Relaxed structures from a DFT study of gaseous GeMe3(NHtBu); name: (tert-butylamino)trimethylgermane

They can include metastable forms and fragments. An ion may have rearranged or come apart. Learned potentials proposed many of the starting structures.

The neutral form of GeMe3(NHtBu) (7 C, 1 Ge, 19 H and 1 N atoms, singlet), relaxed in ωB97X-D3(BJ):
28
pbc="F F F"
Ge -0.014 -1.383 -0.346
C 1.849 -1.911 -0.114
H 2.03 -2.872 -0.619
H 2.075 -2.03 0.956
H 2.539 -1.166 -0.535
C -1.189 -2.836 0.213
H -2.246 -2.565 0.068
H -0.985 -3.744 -0.374
H -1.031 -3.07 1.277
C -0.334 -0.989 -2.238
H -1.382 -0.699 -2.406
H -0.123 -1.887 -2.84
H 0.314 -0.178 -2.602
C -0.247 2.105 1.994
C -0.11 1.412 0.63
C 1.339 1.531 0.147
C -1.051 2.091 -0.382
N -0.438 -0.007 0.81
H 0.433 1.643 2.726
H -1.277 2.005 2.375
H -0.016 3.18 1.922
H 1.635 2.589 0.069
H 1.467 1.079 -0.85
H 2.021 1.026 0.847
H -0.964 1.621 -1.373
H -0.822 3.165 -0.49
H -2.099 1.999 -0.052
H -1.372 -0.113 1.186

The cation of GeMe3(NHtBu) (7 C, 1 Ge, 19 H and 1 N atoms, charge +1, doublet), relaxed in ωB97X-D3(BJ):
28
pbc="F F F"
Ge 0.971 -1.284 -0.047
C -0.198 -2.243 1.157
H 0.342 -3.138 1.503
H -0.468 -1.647 2.04
H -1.111 -2.575 0.643
C 2.493 -0.409 0.756
H 2.878 0.393 0.111
H 2.259 -0.003 1.748
H 3.288 -1.164 0.867
C 1.36 -2.216 -1.691
H 1.989 -3.09 -1.465
H 1.913 -1.576 -2.394
H 0.441 -2.581 -2.174
C -0.867 2.48 -1.036
C -0.893 1.254 -0.108
C -0.289 1.566 1.26
C -2.351 0.73 0.038
N -0.179 0.173 -0.753
H -1.451 3.292 -0.578
H -1.315 2.253 -2.016
H 0.162 2.839 -1.186
H -0.881 2.353 1.748
H 0.744 1.931 1.161
H -0.299 0.687 1.92
H -2.949 1.535 0.49
H -2.393 -0.152 0.693
H -2.791 0.479 -0.939
H -0.405 0.109 -1.749

The neutral form of GeMe2(NHtBu) (6 C, 1 Ge, 16 H and 1 N atoms, doublet), relaxed in ωB97X-D3(BJ):
24
pbc="F F F"
Ge 1.009 -0.253 -1.376
C 2.605 0.646 -0.652
H 3.406 0.616 -1.408
H 2.353 1.698 -0.442
H 2.974 0.177 0.269
C 0.637 0.497 -3.154
H 0.506 1.588 -3.073
H -0.277 0.063 -3.588
H 1.473 0.294 -3.839
C 0.402 -0.314 1.806
C -0.851 -0.272 0.928
C -1.874 0.697 1.538
C -1.462 -1.68 0.831
N -0.488 0.236 -0.403
H 0.143 -0.623 2.83
H 0.881 0.676 1.849
H 1.134 -1.039 1.415
H -1.443 1.705 1.626
H -2.195 0.359 2.537
H -2.772 0.764 0.9
H -1.751 -2.063 1.824
H -0.739 -2.38 0.383
H -2.363 -1.668 0.196
H -1.309 0.277 -0.996

The cation of GeMe2(NHtBu) (6 C, 1 Ge, 16 H and 1 N atoms, charge +1, singlet), relaxed in ωB97X-D3(BJ):
24
pbc="F F F"
Ge -1.59 0.314 -0.424
C -2.642 1.764 -1.094
H -3.105 1.465 -2.048
H -3.452 1.982 -0.38
H -2.034 2.666 -1.247
C -2.374 -1.384 -0.023
H -3.428 -1.363 -0.335
H -1.846 -2.19 -0.549
H -2.318 -1.574 1.059
C 0.902 -1.508 0.52
C 1.286 -0.053 0.27
C 1.764 0.611 1.566
C 2.36 0.041 -0.819
N 0.096 0.703 -0.213
H 1.784 -2.065 0.867
H 0.549 -1.996 -0.403
H 0.134 -1.598 1.303
H 0.99 0.554 2.347
H 2.669 0.109 1.938
H 2.013 1.671 1.399
H 2.623 1.091 -1.026
H 3.275 -0.474 -0.492
H 2.015 -0.424 -1.755
H 0.329 1.659 -0.459

The anion of GeMe2(NHtBu) (6 C, 1 Ge, 16 H and 1 N atoms, charge -1, singlet), relaxed in ωB97X-D3(BJ):
24
pbc="F F F"
Ge -1.761 0.496 0.011
C -1.839 0.087 -1.995
H -1.096 0.687 -2.558
H -1.652 -0.98 -2.207
H -2.842 0.336 -2.389
C -1.959 2.5 -0.236
H -1.808 3.028 0.721
H -1.221 2.89 -0.963
H -2.971 2.745 -0.608
C 0.591 -0.873 2.099
C 0.95 -0.578 0.635
C 0.663 -1.836 -0.215
C 2.453 -0.256 0.547
N 0.188 0.587 0.197
H 0.838 -0.001 2.726
H -0.492 -1.053 2.186
H 1.136 -1.756 2.478
H -0.406 -2.095 -0.148
H 0.893 -1.64 -1.276
H 1.258 -2.708 0.117
H 2.741 -0.048 -0.499
H 2.678 0.641 1.146
H 3.074 -1.095 0.91
H 0.58 0.922 -0.68
